Relaxed surfaces of RuIr3Zn12 (P-6m2)

Miller indices refer to the conventional cell with roughly a = 5.4 Å, c = 8.7 Å. A slab's termination, or an adsorbate's site, needn't be the most stable one. Unless it was free, the lattice is the bulk crystal's, which may come from another functional.

A (0001) slab (6 Ir, 2 Ru and 24 Zn atoms), relaxed in r2SCAN with the first 16 atoms held:
32
Lattice="5.3698 0 0 -2.6849 4.6504 0 0 0 29.6348" pbc="T T F"
Ir 2.685 1.55 11.518
Zn 0 1.578 11.566
Zn -1.318 3.861 11.566
Zn 1.318 3.861 11.566
Zn 1.366 0.789 13.734
Zn 4.004 0.789 13.734
Ir 0 3.1 13.734
Zn 2.685 3.073 13.734
Zn 0 1.578 15.901
Ir 2.685 1.55 15.95
Zn -1.318 3.861 15.901
Zn 1.318 3.861 15.901
Zn 1.346 0.777 18.079
Zn 4.024 0.777 18.079
Ru 0 3.1 18.079
Zn 2.685 3.096 18.079
Zn 0 1.531 7.096
Zn -1.359 3.885 7.096
Zn 1.359 3.885 7.096
Ir 2.685 1.55 7.386
Ru 0 3.1 9.263
Zn 1.335 0.771 9.415
Zn 4.034 0.771 9.415
Zn 2.685 3.108 9.415
Zn 0 1.574 20.239
Zn -1.322 3.863 20.239
Zn 1.322 3.863 20.239
Ir 2.685 1.55 20.265
Ir 0 3.1 22.324
Zn 1.334 0.77 22.525
Zn 4.036 0.77 22.525
Zn 2.685 3.11 22.525

A (0001) slab (6 Ir, 2 Ru and 24 Zn atoms), relaxed in r2SCAN with the first 16 atoms held:
32
Lattice="5.3698 0 0 -2.6849 4.6504 0 0 0 29.6728" pbc="T T F"
Zn 1.366 0.789 11.556
Zn 4.004 0.789 11.556
Ir 0 3.1 11.556
Zn 2.685 3.073 11.556
Zn 0 1.578 13.723
Zn -1.318 3.861 13.723
Zn 1.318 3.861 13.723
Ir 2.685 1.55 13.772
Zn 1.346 0.777 15.901
Zn 4.024 0.777 15.901
Ru 0 3.1 15.901
Zn 2.685 3.096 15.901
Ir 2.685 1.55 18.031
Zn 0 1.578 18.079
Zn -1.318 3.861 18.079
Zn 1.318 3.861 18.079
Zn 1.313 0.758 7.056
Zn 4.057 0.758 7.056
Zn 2.685 3.134 7.056
Ru 0 3.1 7.393
Ir 2.685 1.55 9.192
Zn 0 1.559 9.413
Zn -1.335 3.871 9.413
Zn 1.335 3.871 9.413
Zn 1.351 0.78 20.201
Zn 4.019 0.78 20.201
Zn 2.685 3.09 20.201
Ir 0 3.1 20.431
Ir 2.685 1.55 22.272
Zn 0 1.522 22.562
Zn -1.367 3.889 22.562
Zn 1.367 3.889 22.562

A (10-10) slab (9 Ir, 3 Ru and 36 Zn atoms), relaxed in r2SCAN with the first 16 atoms held:
48
Lattice="5.3698 0 0 0 8.6912 0 0 0 26.8049" pbc="T T F"
Zn 1.318 2.178 11.86
Zn 4.052 2.178 11.86
Zn 1.318 6.513 11.86
Zn 4.052 6.513 11.86
Ru 0 0 12.621
Zn 2.685 0 12.625
Ir 0 4.346 12.621
Zn 2.685 4.346 12.649
Zn 0 2.178 14.144
Zn 0 6.513 14.144
Ir 2.685 2.13 14.172
Ir 2.685 6.562 14.172
Zn 1.346 0 14.945
Zn 4.024 0 14.945
Zn 1.366 4.346 14.933
Zn 4.004 4.346 14.933
Zn 1.428 2.165 7.269
Zn 3.942 2.165 7.269
Zn 1.428 6.526 7.269
Zn 3.942 6.526 7.269
Zn 0 0 7.758
Zn 0 4.346 7.84
Ru 2.685 0 8.044
Ir 2.685 4.346 7.99
Ir 0 2.12 9.502
Ir 0 6.572 9.502
Zn 2.685 2.19 9.562
Zn 2.685 6.501 9.562
Zn 1.289 4.346 10.248
Zn 4.081 4.346 10.248
Zn 1.312 0 10.273
Zn 4.058 0 10.273
Zn 1.398 2.176 16.534
Zn 3.971 2.176 16.534
Zn 1.398 6.515 16.534
Zn 3.971 6.515 16.534
Zn 0 0 17.213
Zn 0 4.346 17.209
Ru 2.685 0 17.325
Ir 2.685 4.346 17.299
Ir 0 2.153 18.765
Ir 0 6.539 18.765
Zn 2.685 2.179 18.981
Zn 2.685 6.512 18.981
Zn 1.258 0 19.537
Zn 4.112 0 19.537
Zn 1.251 4.346 19.516
Zn 4.118 4.346 19.516

A (11-20) slab (12 Ir, 4 Ru and 48 Zn atoms), relaxed in r2SCAN:
64
Lattice="8.6912 0 0 0 9.3007 0 0 0 25.1525" pbc="T T F"
Zn 2.166 0.708 7.399
Zn 6.526 0.708 7.399
Zn 0 8.596 7.39
Zn 4.346 8.562 7.432
Zn 2.176 2.961 8.478
Zn 6.515 2.961 8.478
Zn 0 6.328 8.484
Zn 4.346 6.329 8.514
Ir 4.346 1.526 8.648
Ru 0 1.51 8.705
Ir 2.15 7.777 8.7
Ir 6.541 7.777 8.7
Zn 0 3.893 9.669
Zn 4.346 3.881 9.726
Zn 2.179 5.415 9.725
Zn 6.512 5.415 9.725
Zn 2.186 0.775 10.006
Zn 6.506 0.775 10.006
Zn 0 8.536 10.023
Zn 4.346 8.548 10.023
Ir 2.115 3.124 11.148
Ir 6.576 3.124 11.148
Ru 0 6.17 11.144
Ir 4.346 6.194 11.169
Zn 0 1.576 11.329
Zn 4.346 1.623 11.304
Zn 2.175 7.7 11.327
Zn 6.516 7.7 11.327
Zn 4.346 3.869 12.443
Zn 0 3.869 12.471
Zn 2.184 5.439 12.452
Zn 6.507 5.439 12.452
Zn 2.184 0.789 12.7
Zn 6.507 0.789 12.7
Zn 0 8.519 12.681
Zn 4.346 8.519 12.709
Zn 2.175 3.05 13.825
Zn 6.516 3.05 13.825
Zn 0 6.226 13.824
Zn 4.346 6.274 13.849
Ru 0 1.52 14.009
Ir 4.346 1.544 13.983
Ir 2.115 7.774 14.005
Ir 6.576 7.774 14.005
Zn 0 3.886 15.129
Zn 4.346 3.898 15.13
Zn 2.186 5.425 15.146
Zn 6.506 5.425 15.146
Zn 2.179 0.764 15.428
Zn 6.512 0.764 15.428
Zn 4.346 8.532 15.427
Zn 0 8.543 15.484
Ru 0 6.161 16.448
Ir 2.15 3.127 16.453
Ir 6.541 3.127 16.453
Ir 4.346 6.177 16.504
Zn 4.346 1.679 16.639
Zn 0 1.678 16.669
Zn 2.176 7.611 16.675
Zn 6.515 7.611 16.675
Zn 4.346 3.911 17.72
Zn 0 3.946 17.763
Zn 2.166 5.359 17.754
Zn 6.526 5.359 17.754

A (21-30) slab (18 Ir, 6 Ru and 72 Zn atoms), relaxed in r2SCAN with the first 40 atoms held:
96
Lattice="8.6912 0 0 0 14.2071 0 0 0 26.1136" pbc="T T F"
Zn 0 4.565 11.001
Zn 4.346 4.558 11.023
Zn 0 11.674 10.996
Zn 4.346 11.697 10.992
Zn 2.178 1.531 11.557
Zn 6.513 1.531 11.557
Zn 2.178 8.598 11.588
Zn 6.513 8.598 11.588
Ru 0 7.104 11.876
Ir 4.346 7.104 11.876
Zn 0 14.204 11.873
Zn 4.346 14.189 11.855
Ir 2.13 4.059 12.462
Ir 6.562 4.059 12.462
Zn 2.178 11.181 12.483
Zn 6.513 11.181 12.483
Zn 4.346 2.564 12.75
Zn 0 2.541 12.754
Zn 0 9.639 12.759
Zn 4.346 9.632 12.781
Zn 2.178 6.605 13.314
Zn 6.513 6.605 13.314
Zn 2.178 13.672 13.346
Zn 6.513 13.672 13.346
Zn 0 5.071 13.631
Zn 4.346 5.056 13.613
Ru 0 12.178 13.634
Ir 4.346 12.178 13.634
Zn 2.178 2.048 14.241
Zn 6.513 2.048 14.241
Ir 2.13 9.133 14.22
Ir 6.562 9.133 14.22
Zn 0 0.506 14.516
Zn 4.346 0.498 14.538
Zn 0 7.615 14.512
Zn 4.346 7.638 14.507
Zn 2.178 4.539 15.104
Zn 6.513 4.539 15.104
Zn 2.178 11.679 15.072
Zn 6.513 11.679 15.072
Zn 2.168 10.171 7.353
Zn 6.523 10.171 7.353
Zn 0 8.737 7.613
Zn 4.346 8.726 7.665
Zn 2.166 12.6 8.095
Zn 6.525 12.6 8.095
Ir 4.346 11.219 8.411
Ru 0 11.193 8.462
Zn 2.165 1.074 9.019
Zn 6.527 1.074 9.019
Ir 2.151 8.166 9.028
Ir 6.54 8.166 9.028
Zn 0 13.784 9.052
Zn 4.346 13.759 9.15
Zn 0 6.71 9.2
Zn 4.346 6.731 9.219
Zn 2.17 3.465 9.832
Zn 6.521 3.465 9.832
Zn 2.187 10.68 9.88
Zn 6.504 10.68 9.88
Ir 4.346 2.013 10.141
Ru 0 2.003 10.182
Zn 0 9.163 10.182
Zn 4.346 9.171 10.187
Zn 2.175 6.079 10.607
Zn 6.516 6.079 10.607
Ir 2.114 13.201 10.698
Ir 6.577 13.201 10.698
Ru 0 3.023 15.423
Ir 4.346 3.027 15.402
Zn 4.346 10.143 15.485
Zn 0 10.162 15.53
Ir 2.152 0.017 15.925
Ir 6.539 0.017 15.925
Zn 2.186 7.079 15.92
Zn 6.505 7.079 15.92
Zn 0 5.561 16.205
Zn 4.346 5.565 16.197
Zn 0 12.755 16.258
Zn 4.346 12.764 16.254
Zn 2.174 9.497 16.902
Zn 6.517 9.497 16.902
Zn 2.177 2.457 16.983
Zn 6.514 2.457 16.983
Zn 0 0.944 17.082
Zn 4.346 0.943 17.072
Ru 0 8.044 17.076
Ir 4.346 8.072 17.112
Ir 2.151 5.013 17.644
Ir 6.54 5.013 17.644
Zn 0 3.621 18.014
Zn 4.346 3.623 17.987
Zn 2.164 7.485 18.471
Zn 6.527 7.485 18.471
Zn 4.346 6.027 18.723
Zn 0 6.061 18.764
